Relaxed structures from a DFT study of interstitial H in amorphous In-Ga-Zn oxide (In:Ga:Zn = 2:1:3)

They can include metastable forms and reference structures, such as a clean host or a free molecule. Learned potentials proposed many of the starting structures, and made any amorphous part.

A periodic cell (Ga12HIn24O90Zn36, charge +1), relaxed in r2SCAN:
163
Lattice="12.5601 0 0 0 12.5601 0 0 0 12.5601" pbc="T T T"
O 3.149 0.606 0.05
O 12.515 1.387 0.217
O 0.933 11.065 0.347
In 8.562 2.625 0.355
Zn 2.913 8.326 0.42
O 5.644 2.232 0.505
O 8.823 4.881 0.536
Zn 10.71 5.14 0.471
In 9.183 9.774 0.451
Ga 6.079 0.459 0.678
O 7.831 0.674 1.038
In 3.514 2.544 1.02
Zn 12.31 7.853 1.083
O 10.269 11.648 1.106
O 7.087 9.915 1.18
In 3.077 11.286 1.295
O 10.249 1.758 1.382
O 1.431 3.247 1.368
O 6.711 6.521 1.381
O 3.692 4.899 1.47
O 11.949 5.987 1.575
O 1.672 7.536 1.69
In 1.598 5.398 1.758
Zn 12.159 11.178 1.828
O 5.221 11.889 1.834
Ga 9.157 0.244 2.238
Ga 7.753 5.171 2.245
Zn 7.413 8.157 2.238
In 12.418 2.079 2.297
O 9.304 8.765 2.271
O 7.952 3.293 2.362
Zn 5.004 5.965 2.362
O 12.247 9.297 2.454
O 3.397 9.553 2.631
O 2.58 12.55 2.824
Ga 6.442 10.818 2.857
O 12.25 0.128 2.996
O 4.375 2.315 2.973
O 9.014 6.082 3.179
Zn 6.179 3.03 3.28
Zn 10.955 5.668 3.25
O 8.071 11.585 3.347
O 11.414 3.712 3.377
Ga 10.704 8.878 3.434
Zn 4.312 0.4 3.469
In 1.575 9.017 3.467
O 6.253 4.978 3.602
Zn 9.508 3.054 3.688
O 6.47 9.141 3.749
O 9.456 1.085 3.898
O 1.771 4.881 3.861
Zn 2.974 3.26 3.965
O 4.277 6.854 3.986
O 1.289 2.164 4.117
Zn 4.532 8.832 4.06
O 11.086 7.306 4.315
Zn 10.866 12.397 4.345
O 5.579 11.905 4.412
In 1.339 0.031 4.536
O 10.626 10.419 4.473
O 1.073 10.554 4.708
Zn 2.586 6.286 4.847
Zn 8.75 10.3 4.779
O 7.033 2.445 4.926
In 7.392 0.359 5.115
In 0.268 3.733 5.076
In 8.723 6.418 5.191
O 9.36 4.296 5.311
O 1.66 7.898 5.295
In 5.281 5.583 5.439
O 4.14 3.638 5.553
O 8.745 8.524 5.657
Zn 12.353 7.453 5.769
O 12.013 12.445 5.892
O 2.922 0.261 5.984
O 4.623 9.323 6.01
Zn 12.186 10.476 5.977
O 12.371 5.562 6.222
O 6.843 6.703 6.226
O 7.61 11.039 6.187
Zn 4.714 11.821 6.195
Zn 8.425 2.848 6.263
In 6.71 8.943 6.251
Zn 5.702 2.778 6.385
Zn 3.037 2.196 6.532
O 11.584 2.772 6.51
O 8.871 0.977 6.613
O 5.835 0.937 6.733
O 3.453 6.295 6.739
Zn 10.771 1.049 6.791
O 1.555 3.506 6.836
O 11.653 8.862 6.936
In 10.63 4.543 7.118
O 9.462 6.309 7.241
In 2.995 8.47 7.15
Zn 9.837 8.283 7.297
O 5.923 4.462 7.519
O 1.764 10.101 7.679
Zn 8.368 11.927 7.73
In 1.328 5.386 7.758
O 8.739 3.639 8.04
Zn 4.213 4.995 8.094
In 2.42 12.076 8.109
O 4.602 11.622 8.208
O 2.76 1.646 8.334
In 0.436 2.342 8.332
In 7.724 5.535 8.267
O 7.048 9.297 8.285
O 0.446 0.211 8.475
Zn 0.332 9.047 8.452
O 10.155 11.45 8.463
Zn 5.761 0.687 8.618
O 1.318 7.306 8.589
O 12.038 4.428 8.811
O 10.805 1.648 8.876
Zn 5.39 10.055 8.913
O 3.87 8.76 9.113
O 7.637 0.41 9.209
O 9.447 8.498 9.228
O 2.779 4.79 9.258
Ga 11.427 12.526 9.32
In 8.845 2.153 9.562
O 6.725 6.743 9.733
Ga 10.079 10.164 9.733
Zn 3.083 2.808 9.832
Ga 7.634 8.504 9.924
O 11.862 9.712 9.917
O 5 1.76 10.032
O 9.177 5.484 10.081
Ga 10.961 5.02 10.203
Zn 4.924 7.64 10.331
O 2.635 11.745 10.285
O 1.18 2.201 10.406
H 5.726 5.27 10.533
Zn 2.94 9.82 10.513
In 1.435 6.807 10.647
O 6.082 9.212 10.703
O 11.816 6.537 10.832
Zn 4.24 0.161 10.948
Zn 10.371 7.728 10.938
Zn 7.918 12.269 11.024
O 7.552 2.99 11.068
O 8.903 10.596 11.078
O 11.773 12.046 11.09
Ga 5.673 2.938 11.321
O 9.401 1.088 11.383
O 5.806 4.943 11.444
O 1.449 8.796 11.392
In 1.277 0.283 11.526
O 3.547 7.049 11.522
O 3.718 3.349 11.613
Ga 0.003 9.987 11.625
O 6.013 12.065 11.642
O 11.123 3.861 11.659
In 7.741 5.96 11.669
O 8.529 7.923 11.664
In 0.575 3.388 11.944
Zn 3.65 5.22 12.056
O 1.494 5.279 12.08
Zn 5.787 10.128 12.346
O 11.198 8.958 12.432
O 3.824 9.954 12.38
Ga 10.826 0.571 12.455

A periodic cell (Ga12HIn24O90Zn36, charge +1), relaxed in HSE06:
163
Lattice="12.5601 0 0 0 12.5601 0 0 0 12.5601" pbc="T T T"
O 3.141 0.611 0.068
O 12.517 1.392 0.229
O 0.935 11.067 0.343
In 8.562 2.631 0.357
Zn 2.906 8.325 0.421
O 5.634 2.221 0.497
O 8.825 4.891 0.529
Zn 10.716 5.142 0.461
In 9.194 9.791 0.458
Ga 6.084 0.458 0.672
O 7.83 0.69 1.036
In 3.52 2.556 1.012
Zn 12.313 7.854 1.098
O 10.269 11.666 1.112
O 7.103 9.937 1.169
In 3.085 11.28 1.304
O 10.246 1.778 1.367
O 1.435 3.248 1.365
O 6.711 6.529 1.41
O 3.679 4.905 1.468
O 11.95 5.982 1.577
O 1.67 7.527 1.694
In 1.594 5.398 1.759
Zn 12.165 11.189 1.826
O 5.228 11.895 1.833
Ga 9.153 0.262 2.231
Ga 7.759 5.184 2.244
Zn 7.408 8.18 2.223
In 12.433 2.085 2.305
O 7.956 3.312 2.348
O 9.309 8.77 2.261
Zn 5.007 5.954 2.363
O 12.25 9.306 2.457
O 3.378 9.548 2.638
O 2.583 12.514 2.841
Ga 6.446 10.834 2.854
O 12.263 0.142 2.991
O 4.37 2.326 2.959
O 9.022 6.063 3.199
Zn 6.19 3.03 3.277
Zn 10.968 5.671 3.258
O 11.436 3.705 3.386
Ga 10.706 8.88 3.429
O 8.062 11.609 3.353
Zn 4.312 0.411 3.451
In 1.567 9.028 3.474
O 6.25 4.968 3.607
Zn 9.521 3.058 3.673
O 6.464 9.164 3.73
O 9.476 1.092 3.876
O 1.759 4.884 3.86
Zn 2.974 3.273 3.961
O 4.274 6.84 3.983
O 1.296 2.162 4.131
Zn 4.536 8.82 4.056
O 11.107 7.317 4.303
Zn 10.871 12.396 4.331
O 5.574 11.928 4.42
In 1.336 0.025 4.54
O 10.603 10.417 4.462
O 1.054 10.558 4.703
Zn 2.579 6.292 4.845
Zn 8.728 10.288 4.772
O 7.039 2.421 4.917
In 7.384 0.346 5.122
In 0.274 3.725 5.089
In 8.705 6.4 5.194
O 9.366 4.288 5.315
O 1.661 7.909 5.286
In 5.277 5.589 5.423
O 4.127 3.642 5.565
O 8.734 8.505 5.65
Zn 12.36 7.446 5.767
O 12.007 12.444 5.879
O 2.898 0.26 5.998
O 4.635 9.261 6.012
Zn 12.155 10.473 5.956
O 12.376 5.554 6.232
O 6.836 6.697 6.191
O 7.606 11.03 6.192
Zn 4.708 11.893 6.207
Zn 8.446 2.825 6.251
In 6.71 8.924 6.253
Zn 5.708 2.791 6.36
Zn 3.01 2.192 6.544
O 11.585 2.78 6.517
O 8.89 0.954 6.577
O 3.443 6.307 6.732
O 5.846 0.958 6.751
Zn 10.791 1.051 6.802
O 1.537 3.503 6.856
O 11.651 8.856 6.936
In 10.628 4.538 7.113
O 9.443 6.288 7.237
In 3.006 8.47 7.151
Zn 9.834 8.266 7.292
O 5.934 4.469 7.498
O 1.785 10.088 7.707
Zn 8.388 11.942 7.72
In 1.31 5.375 7.783
O 8.738 3.617 8.037
Zn 4.205 4.995 8.047
In 2.411 12.074 8.124
O 4.597 11.627 8.214
O 2.747 1.635 8.345
In 0.438 2.339 8.346
In 7.723 5.501 8.261
O 7.03 9.256 8.276
O 0.435 0.218 8.462
Zn 0.331 9.04 8.451
O 10.159 11.46 8.487
Zn 5.766 0.688 8.633
O 1.299 7.28 8.621
O 12.028 4.427 8.807
O 10.805 1.65 8.883
Zn 5.384 10.039 8.889
O 3.864 8.761 9.116
O 7.649 0.42 9.205
O 2.79 4.766 9.231
O 9.44 8.512 9.224
Ga 11.432 12.536 9.333
In 8.85 2.154 9.569
O 6.729 6.712 9.717
Ga 10.076 10.168 9.74
Zn 3.08 2.812 9.832
Ga 7.626 8.47 9.909
O 11.856 9.711 9.926
O 4.999 1.766 10.042
O 9.178 5.447 10.065
Ga 10.966 5.018 10.203
Zn 4.916 7.645 10.333
O 2.623 11.754 10.298
O 1.176 2.198 10.42
H 5.75 5.291 10.543
Zn 2.931 9.825 10.52
In 1.412 6.817 10.67
O 6.09 9.197 10.696
O 11.799 6.535 10.845
Zn 10.374 7.75 10.938
Zn 4.23 0.175 10.964
Zn 7.93 12.273 11.018
O 7.558 2.977 11.079
O 8.925 10.604 11.098
O 11.786 12.06 11.095
Ga 5.677 2.942 11.325
O 9.41 1.094 11.38
O 5.832 4.942 11.441
O 1.44 8.798 11.399
In 1.278 0.286 11.549
O 3.535 7.048 11.517
O 3.728 3.356 11.618
In 7.77 5.937 11.638
O 8.523 7.901 11.643
Ga 12.559 9.992 11.63
O 6.016 12.07 11.64
O 11.146 3.868 11.655
In 0.58 3.385 11.951
Zn 3.638 5.223 12.057
O 1.484 5.277 12.076
Zn 5.797 10.131 12.33
O 11.197 8.966 12.439
O 3.826 9.958 12.393
Ga 10.828 0.586 12.46

A periodic cell (Ga12HIn24O90Zn36, charge +1), relaxed in r2SCAN:
163
Lattice="12.5601 0 0 0 12.5601 0 0 0 12.5601" pbc="T T T"
O 3.148 0.558 0.042
O 12.553 1.379 0.263
O 0.905 11.006 0.306
O 5.699 2.221 0.417
In 8.471 2.615 0.374
Zn 2.931 8.297 0.422
O 8.737 4.862 0.468
Zn 10.626 5.048 0.5
Ga 6.081 0.441 0.64
In 9.28 9.941 0.593
In 3.544 2.499 1.009
O 7.819 0.662 1.082
Zn 12.275 7.794 1.069
O 10.315 11.729 1.15
O 7.133 9.918 1.179
In 3.111 11.265 1.281
O 10.232 1.812 1.374
O 1.484 3.223 1.433
O 3.722 4.897 1.512
O 11.924 5.938 1.531
O 6.679 6.654 1.517
In 1.633 5.396 1.736
O 1.651 7.537 1.691
Zn 12.215 11.211 1.824
O 5.237 11.887 1.824
Ga 7.725 5.219 2.178
Ga 9.18 0.314 2.269
In 12.43 2.091 2.316
O 9.32 8.793 2.316
O 7.939 3.325 2.368
Zn 5.002 6.02 2.376
Zn 7.431 8.211 2.353
O 12.231 9.293 2.406
O 3.39 9.544 2.621
O 2.585 12.521 2.815
O 4.394 2.286 2.94
Ga 6.463 10.86 2.872
O 12.262 0.135 3.011
O 9.052 6.044 3.12
Zn 10.996 5.664 3.228
Zn 6.174 3.046 3.272
O 11.411 3.708 3.392
In 1.562 8.998 3.446
O 8.107 11.602 3.359
Zn 4.313 0.389 3.463
Ga 10.741 8.896 3.462
O 6.231 4.972 3.597
Zn 9.485 3.108 3.7
O 6.46 9.199 3.8
O 9.489 1.123 3.93
Zn 2.946 3.253 3.89
O 1.74 4.886 3.852
O 4.25 6.884 4.004
O 1.283 2.152 4.139
Zn 4.506 8.854 4.068
O 11.065 7.301 4.33
O 5.591 11.912 4.409
Zn 10.888 12.401 4.359
In 1.35 0.017 4.533
O 10.666 10.426 4.5
O 1.053 10.541 4.68
Zn 2.559 6.286 4.835
Zn 8.797 10.344 4.814
O 7.035 2.444 4.922
In 7.392 0.37 5.136
In 0.255 3.735 5.085
In 8.808 6.472 5.118
O 9.341 4.329 5.335
O 1.634 7.896 5.289
In 5.237 5.549 5.403
O 4.09 3.586 5.474
O 8.755 8.555 5.662
Zn 12.337 7.465 5.8
O 12.019 12.447 5.916
O 2.922 0.226 5.988
O 4.603 9.351 6.019
Zn 12.239 10.479 6.031
O 6.855 6.695 6.125
O 12.353 5.571 6.229
In 6.702 8.968 6.186
O 7.626 11.06 6.196
Zn 4.708 11.781 6.199
Zn 5.63 2.725 6.307
Zn 8.416 2.871 6.271
Zn 3.009 2.179 6.5
O 11.551 2.802 6.513
O 5.827 0.909 6.73
O 8.858 1.006 6.651
O 3.45 6.268 6.732
Zn 10.766 1.071 6.772
O 1.548 3.493 6.827
O 11.644 8.869 6.981
In 10.617 4.574 7.165
O 9.461 6.356 7.208
In 2.984 8.446 7.167
Zn 9.822 8.314 7.343
O 5.833 4.449 7.377
In 1.347 5.387 7.721
O 1.75 10.095 7.666
Zn 8.376 11.926 7.751
In 7.585 5.58 7.927
O 8.696 3.721 8.056
In 2.42 12.062 8.118
Zn 4.213 5.011 8.155
O 7.045 9.274 8.226
O 4.614 11.595 8.229
O 2.771 1.64 8.32
In 0.439 2.332 8.33
O 0.439 0.202 8.474
O 1.38 7.319 8.537
Zn 0.343 9.02 8.497
O 10.105 11.408 8.55
Zn 5.746 0.683 8.619
O 12.121 4.388 8.784
O 10.782 1.644 8.851
Zn 5.381 9.998 8.907
O 3.904 8.682 9.125
O 7.626 0.418 9.222
O 2.748 4.819 9.282
O 9.44 8.495 9.332
Ga 11.409 12.519 9.304
In 8.843 2.158 9.529
O 6.787 6.663 9.524
Zn 3.063 2.789 9.832
Ga 7.591 8.392 9.805
O 11.917 9.811 9.936
Ga 10.102 10.15 9.864
O 5.013 1.779 10.035
O 9.498 5.648 10.137
Ga 11.215 5.007 10.26
Zn 4.985 7.471 10.313
O 2.644 11.714 10.284
O 1.167 2.155 10.403
Zn 2.994 9.786 10.521
In 1.598 6.735 10.607
O 12.007 6.599 10.747
O 6.113 9.1 10.689
Zn 4.239 0.171 10.939
Zn 10.321 7.506 10.895
O 7.611 3.161 10.988
Zn 7.929 12.243 11.012
O 11.705 12.156 11.09
In 7.706 5.426 11.228
O 8.902 10.561 11.191
Ga 5.626 3.049 11.27
O 9.327 1.136 11.409
O 5.703 4.908 11.401
O 1.509 8.736 11.38
In 1.243 0.233 11.507
O 3.592 7.038 11.545
O 3.6 3.303 11.639
O 8.313 7.601 11.633
O 6.022 12.022 11.62
O 11.258 3.848 11.699
Ga 0.037 9.829 11.653
In 0.718 3.361 11.985
Zn 3.84 5.207 12.1
O 1.551 5.271 12.116
Zn 5.832 10.082 12.315
Ga 10.826 0.67 12.44
H 7.745 7.756 12.406
O 11.117 8.862 12.382
O 3.866 9.928 12.382

A periodic cell (Ga12HIn24O90Zn36, charge +1), relaxed in HSE06:
163
Lattice="12.5601 0 0 0 12.5601 0 0 0 12.5601" pbc="T T T"
O 3.14 0.556 0.063
O 12.556 1.388 0.277
O 0.9 11.006 0.3
O 5.682 2.209 0.412
In 8.479 2.623 0.37
Zn 2.919 8.295 0.417
O 8.74 4.862 0.461
Zn 10.633 5.038 0.494
Ga 6.086 0.44 0.638
In 9.29 9.963 0.605
In 3.545 2.504 1.002
O 7.818 0.682 1.074
Zn 12.274 7.792 1.081
O 7.144 9.935 1.175
O 10.311 11.745 1.157
In 3.124 11.259 1.294
O 10.229 1.829 1.359
O 1.492 3.225 1.43
O 3.715 4.909 1.507
O 11.921 5.935 1.533
O 6.689 6.652 1.537
In 1.636 5.398 1.731
O 1.649 7.532 1.697
Zn 12.217 11.216 1.822
O 5.245 11.893 1.826
Ga 7.739 5.224 2.176
Ga 9.174 0.337 2.261
In 12.452 2.095 2.326
Zn 7.424 8.233 2.339
O 9.323 8.802 2.309
O 7.943 3.336 2.353
Zn 5.01 6.004 2.382
O 12.232 9.295 2.415
O 3.375 9.54 2.636
O 2.588 12.485 2.833
O 4.387 2.296 2.927
Ga 6.462 10.874 2.877
O 12.277 0.146 3.004
O 9.061 6.026 3.137
Zn 11.01 5.665 3.235
Zn 6.185 3.044 3.267
O 11.434 3.701 3.397
O 8.092 11.63 3.365
Zn 4.312 0.401 3.45
Ga 10.738 8.895 3.459
In 1.555 9.007 3.452
O 6.232 4.962 3.603
Zn 9.5 3.11 3.687
O 1.729 4.889 3.846
O 6.456 9.217 3.791
O 9.509 1.13 3.908
Zn 2.944 3.265 3.886
O 4.258 6.866 4.008
Zn 4.508 8.839 4.073
O 1.289 2.148 4.152
O 11.069 7.308 4.328
Zn 10.893 12.402 4.339
O 5.582 11.929 4.419
In 1.347 0.008 4.536
O 10.639 10.425 4.487
O 1.032 10.542 4.677
Zn 2.558 6.288 4.833
Zn 8.771 10.335 4.804
O 7.041 2.42 4.912
In 7.382 0.358 5.147
In 0.262 3.728 5.095
In 8.809 6.46 5.121
O 9.347 4.323 5.337
O 1.635 7.902 5.275
In 5.245 5.552 5.394
O 4.074 3.584 5.484
O 8.744 8.541 5.655
Zn 12.346 7.457 5.795
O 12.009 12.447 5.9
O 2.897 0.224 6
O 4.616 9.28 6.03
Zn 12.193 10.478 6
O 6.867 6.678 6.111
O 12.357 5.564 6.238
In 6.704 8.95 6.185
O 7.622 11.053 6.202
Zn 4.7 11.85 6.214
Zn 5.634 2.735 6.277
Zn 8.431 2.854 6.26
Zn 2.979 2.176 6.506
O 11.553 2.811 6.517
O 8.873 0.989 6.618
O 5.835 0.931 6.745
O 3.442 6.274 6.724
Zn 10.783 1.077 6.779
O 1.53 3.494 6.845
O 11.645 8.865 6.978
In 10.615 4.568 7.159
O 9.457 6.339 7.203
In 2.993 8.436 7.18
O 5.835 4.455 7.349
Zn 9.824 8.299 7.337
In 1.325 5.378 7.744
O 1.786 10.083 7.705
Zn 8.397 11.943 7.744
In 7.581 5.564 7.909
O 8.69 3.712 8.053
Zn 4.194 5.005 8.104
In 2.408 12.065 8.133
O 7.031 9.239 8.215
O 4.609 11.603 8.234
O 2.755 1.632 8.327
In 0.441 2.333 8.344
O 0.423 0.214 8.457
Zn 0.346 9.025 8.492
Zn 5.75 0.686 8.632
O 1.378 7.303 8.557
O 10.108 11.417 8.573
O 12.109 4.385 8.782
O 10.773 1.648 8.854
Zn 5.377 9.987 8.876
O 3.904 8.687 9.134
O 7.638 0.433 9.219
O 2.751 4.795 9.258
O 9.433 8.505 9.33
Ga 11.41 12.533 9.316
In 8.845 2.164 9.535
O 6.8 6.635 9.51
Zn 3.057 2.794 9.833
Ga 7.585 8.362 9.785
O 11.913 9.816 9.943
Ga 10.102 10.151 9.872
O 5.008 1.784 10.044
O 9.503 5.629 10.146
Ga 11.22 5.006 10.261
Zn 4.979 7.488 10.325
O 2.632 11.727 10.296
O 1.162 2.151 10.416
Zn 2.982 9.795 10.526
In 1.581 6.743 10.623
O 12 6.6 10.745
O 6.129 9.087 10.686
Zn 10.31 7.503 10.888
Zn 4.229 0.183 10.957
O 7.616 3.153 10.996
Zn 7.942 12.25 11.008
O 11.718 12.181 11.094
In 7.712 5.412 11.221
O 8.922 10.572 11.21
Ga 5.626 3.046 11.277
O 9.336 1.147 11.406
O 5.719 4.898 11.408
O 1.502 8.737 11.384
In 1.243 0.236 11.532
O 3.577 7.032 11.538
O 3.599 3.303 11.646
O 8.311 7.572 11.612
O 6.025 12.028 11.621
O 11.283 3.854 11.695
Ga 0.031 9.829 11.657
In 0.726 3.36 11.99
Zn 3.847 5.205 12.096
O 1.54 5.269 12.114
Zn 5.84 10.088 12.301
Ga 10.83 0.687 12.443
H 7.767 7.76 12.388
O 11.118 8.869 12.39
O 3.866 9.93 12.396

A periodic cell (Ga12HIn24O90Zn36, charge -1), relaxed in r2SCAN:
163
Lattice="12.5601 0 0 0 12.5601 0 0 0 12.5601" pbc="T T T"
O 3.143 0.544 0.058
O 0.03 1.344 0.162
Zn 10.981 5.338 0.196
O 0.93 11.041 0.248
In 8.806 2.759 0.342
O 8.997 5.075 0.337
O 5.548 2.252 0.377
Zn 2.945 8.257 0.389
In 9.206 9.762 0.378
Ga 6.138 0.541 0.656
O 10.247 11.674 1.004
O 7.833 0.934 1.111
In 3.49 2.544 1.057
Zn 12.336 7.909 1.077
O 7.129 9.962 1.118
O 10.361 1.742 1.329
In 3.098 11.259 1.286
O 1.374 3.277 1.42
O 3.645 4.984 1.439
O 6.779 6.526 1.508
O 11.987 6.052 1.589
O 1.692 7.593 1.695
Zn 12.18 11.254 1.715
In 1.588 5.427 1.767
O 5.244 11.939 1.762
Ga 8.13 5.351 2.01
H 5.85 4.223 2.07
Ga 9.178 0.284 2.178
Zn 7.442 8.211 2.209
O 9.338 8.835 2.247
In 12.432 2.084 2.276
O 8.27 3.525 2.343
O 12.271 9.414 2.363
Zn 5.143 5.734 2.503
O 3.46 9.561 2.672
Ga 6.423 10.868 2.798
O 2.574 12.464 2.841
O 12.251 0.127 2.964
O 4.334 2.311 2.965
O 9.16 6.21 3.219
Zn 11.046 5.7 3.283
O 8.071 11.628 3.266
Zn 4.309 0.446 3.436
Zn 6.42 3.44 3.362
O 11.512 3.742 3.404
Ga 10.778 8.886 3.382
In 1.585 9.067 3.433
Zn 9.647 3.067 3.712
O 6.527 9.205 3.671
O 9.518 1.093 3.846
O 1.817 4.876 3.881
Zn 3.019 3.263 3.985
O 4.412 6.764 4.022
Zn 4.633 8.744 4.032
O 1.32 2.131 4.146
O 11.46 7.39 4.156
O 5.573 11.905 4.345
Zn 10.846 12.306 4.275
In 1.323 0.012 4.543
O 6.644 5.17 4.455
O 10.535 10.367 4.477
Zn 8.611 10.126 4.586
Zn 2.645 6.347 4.739
O 1.005 10.544 4.713
O 7.033 2.405 4.834
In 7.402 0.331 5.045
In 0.345 3.71 5.099
In 8.341 6.224 5.156
O 9.395 4.246 5.296
O 1.76 7.964 5.25
O 4.095 3.61 5.626
O 8.646 8.388 5.563
Zn 12.484 7.409 5.768
In 5.176 5.618 5.877
Zn 12.09 10.438 5.943
O 11.955 12.409 5.856
O 2.913 0.2 5.982
O 4.696 9.336 5.979
O 7.628 10.992 6.094
Zn 4.739 11.768 6.133
Zn 8.396 2.845 6.231
Zn 5.691 2.75 6.292
O 12.541 5.526 6.252
In 6.753 8.986 6.445
O 11.558 2.754 6.452
O 8.812 0.956 6.575
Zn 3.068 2.132 6.589
O 5.862 0.906 6.669
Zn 10.7 1.031 6.68
O 3.353 6.36 6.72
O 6.709 6.846 6.704
O 11.659 8.799 6.901
O 1.558 3.351 6.966
In 10.673 4.587 7.029
O 9.434 6.262 7.101
Zn 9.839 8.18 7.144
In 3.064 8.51 7.095
O 5.955 4.375 7.675
In 1.703 5.334 7.685
O 1.792 10.047 7.719
Zn 8.26 11.883 7.709
O 8.772 3.617 8.011
O 4.634 11.554 8.133
In 2.469 12.039 8.085
In 7.751 5.561 8.244
In 0.21 2.378 8.321
O 0.508 0.225 8.373
O 3.269 1.472 8.367
Zn 0.36 8.936 8.41
O 7.191 9.597 8.418
O 10.127 11.41 8.372
Zn 5.527 0.784 8.546
O 1.245 7.172 8.631
O 10.777 1.534 8.8
O 11.951 4.387 8.769
Zn 5.396 10.089 9.018
Zn 4.793 4.753 9.123
O 3.913 8.72 9.085
O 7.55 0.45 9.157
O 9.468 8.401 9.15
Ga 11.485 12.415 9.188
O 2.924 4.719 9.318
In 8.845 2.108 9.488
Ga 10.078 10.08 9.595
O 6.75 6.822 9.712
Zn 3.04 2.704 9.813
O 11.887 9.754 9.808
O 9.181 5.505 9.973
Ga 7.653 8.582 9.985
O 5.087 1.838 10.135
O 1.101 2.123 10.248
Ga 10.912 4.884 10.17
Zn 4.935 7.566 10.321
O 2.716 11.724 10.261
Zn 2.951 9.777 10.484
In 1.394 6.764 10.655
O 6.029 9.198 10.73
Zn 10.253 7.618 10.879
Zn 7.926 12.215 10.903
Zn 4.279 0.219 11.004
O 11.68 6.405 10.98
O 8.874 10.505 10.95
O 11.785 12.043 10.993
O 7.755 3.192 11.1
O 5.566 4.792 11.051
O 9.379 1.063 11.343
Ga 5.912 2.976 11.291
O 1.431 8.772 11.321
In 7.625 5.812 11.446
In 1.31 0.243 11.459
O 3.535 6.999 11.498
Ga 12.546 9.963 11.544
O 11.195 3.748 11.634
O 8.464 7.872 11.645
O 6.075 12.084 11.646
O 3.105 3.266 11.705
In 0.779 3.346 11.895
Zn 3.671 5.129 12.016
O 1.368 5.354 12.126
O 11.185 8.931 12.344
Zn 5.771 10.156 12.35
Ga 10.877 0.582 12.351
O 3.816 9.914 12.377

A periodic cell (Ga12HIn24O90Zn36, charge -1), relaxed in HSE06:
163
Lattice="12.5601 0 0 0 12.5601 0 0 0 12.5601" pbc="T T T"
O 3.128 0.535 0.07
O 0.029 1.343 0.162
Zn 10.985 5.346 0.18
O 0.925 11.042 0.235
In 8.804 2.767 0.344
O 8.988 5.09 0.316
O 5.533 2.245 0.374
Zn 2.956 8.245 0.406
In 9.216 9.793 0.389
Ga 6.139 0.546 0.662
In 3.474 2.544 1.04
O 10.245 11.696 1.011
O 7.831 0.953 1.109
Zn 12.342 7.913 1.087
O 7.147 9.983 1.112
O 10.362 1.766 1.309
In 3.107 11.243 1.28
O 1.356 3.28 1.409
O 3.628 4.998 1.42
O 11.987 6.051 1.58
O 6.776 6.529 1.557
O 1.688 7.581 1.7
Zn 12.192 11.264 1.712
In 1.58 5.421 1.758
O 5.248 11.937 1.76
Ga 8.155 5.382 1.994
H 5.806 4.181 2.121
Ga 9.176 0.308 2.173
Zn 7.441 8.234 2.199
O 9.351 8.831 2.228
In 12.432 2.091 2.279
O 8.297 3.559 2.33
O 12.278 9.421 2.364
Zn 5.127 5.726 2.487
O 3.455 9.522 2.658
Ga 6.429 10.886 2.803
O 4.246 2.277 2.932
O 2.56 12.373 2.862
O 12.259 0.142 2.955
O 9.172 6.205 3.231
Zn 11.063 5.71 3.281
O 8.063 11.659 3.277
Zn 4.281 0.43 3.417
Zn 6.503 3.49 3.398
O 11.537 3.745 3.408
Ga 10.78 8.893 3.373
In 1.587 9.076 3.435
Zn 9.674 3.077 3.701
O 6.525 9.226 3.657
O 9.549 1.106 3.82
O 1.808 4.88 3.873
Zn 3.008 3.266 3.984
O 4.434 6.734 4.038
Zn 4.644 8.723 4.027
O 11.466 7.404 4.149
O 1.309 2.122 4.159
O 5.563 11.922 4.348
Zn 10.852 12.306 4.262
In 1.312 0.004 4.548
O 6.679 5.153 4.536
O 10.517 10.367 4.462
Zn 8.598 10.133 4.603
Zn 2.656 6.343 4.735
O 0.989 10.54 4.706
O 7.053 2.389 4.838
In 7.383 0.324 5.055
In 0.354 3.706 5.107
In 8.361 6.221 5.163
O 1.774 7.965 5.235
O 9.42 4.242 5.298
O 4.084 3.607 5.629
O 8.636 8.382 5.571
Zn 12.499 7.401 5.755
O 11.949 12.399 5.845
In 5.183 5.632 5.895
Zn 12.071 10.428 5.926
O 2.886 0.2 5.993
O 4.713 9.275 5.981
O 7.612 10.988 6.105
Zn 4.727 11.835 6.141
Zn 8.427 2.83 6.223
Zn 5.698 2.77 6.267
O 12.555 5.518 6.254
O 8.832 0.934 6.536
O 11.569 2.759 6.458
In 6.756 8.972 6.455
Zn 3.052 2.135 6.605
O 5.865 0.929 6.676
Zn 10.721 1.034 6.684
O 3.35 6.368 6.724
O 6.718 6.843 6.718
O 11.665 8.786 6.898
O 1.548 3.358 6.991
In 10.683 4.585 7.024
O 9.44 6.248 7.096
In 3.078 8.517 7.089
Zn 9.843 8.169 7.152
O 5.966 4.378 7.666
In 1.724 5.335 7.692
O 1.807 10.035 7.731
Zn 8.283 11.907 7.698
O 8.769 3.6 8.006
O 4.626 11.555 8.132
In 2.459 12.038 8.094
In 7.754 5.545 8.22
In 0.198 2.388 8.331
O 0.503 0.239 8.365
O 3.275 1.456 8.373
Zn 0.361 8.926 8.41
O 7.178 9.562 8.418
O 10.132 11.415 8.39
Zn 5.514 0.79 8.548
O 1.225 7.141 8.659
O 10.773 1.534 8.798
O 11.926 4.38 8.765
Zn 5.393 10.077 8.999
Zn 4.825 4.743 9.133
O 3.904 8.726 9.087
O 7.562 0.465 9.153
O 9.465 8.415 9.156
Ga 11.489 12.424 9.192
O 2.955 4.699 9.297
In 8.85 2.114 9.492
Ga 10.073 10.088 9.608
O 6.739 6.794 9.698
Zn 3.025 2.706 9.805
O 11.88 9.751 9.813
O 9.169 5.474 9.944
Ga 7.638 8.544 9.973
O 5.083 1.843 10.142
Ga 10.905 4.891 10.164
O 1.09 2.123 10.252
Zn 4.923 7.58 10.328
O 2.702 11.73 10.268
Zn 2.939 9.78 10.495
In 1.375 6.776 10.674
O 6.033 9.191 10.727
Zn 10.251 7.649 10.893
Zn 7.931 12.225 10.898
Zn 4.269 0.231 11.019
O 11.653 6.41 10.981
O 8.895 10.521 10.975
O 11.788 12.053 10.99
O 7.755 3.18 11.112
O 5.581 4.782 11.058
O 9.384 1.074 11.337
Ga 5.914 2.968 11.299
O 1.418 8.772 11.327
In 7.642 5.79 11.403
In 1.305 0.243 11.47
O 3.519 6.998 11.494
Ga 12.539 9.966 11.543
O 11.203 3.759 11.622
O 8.446 7.849 11.624
O 3.088 3.26 11.706
O 6.076 12.097 11.652
In 0.769 3.342 11.893
Zn 3.658 5.124 12.001
O 1.35 5.347 12.111
Ga 10.876 0.594 12.348
O 11.179 8.942 12.348
Zn 5.785 10.166 12.337
O 3.821 9.909 12.385
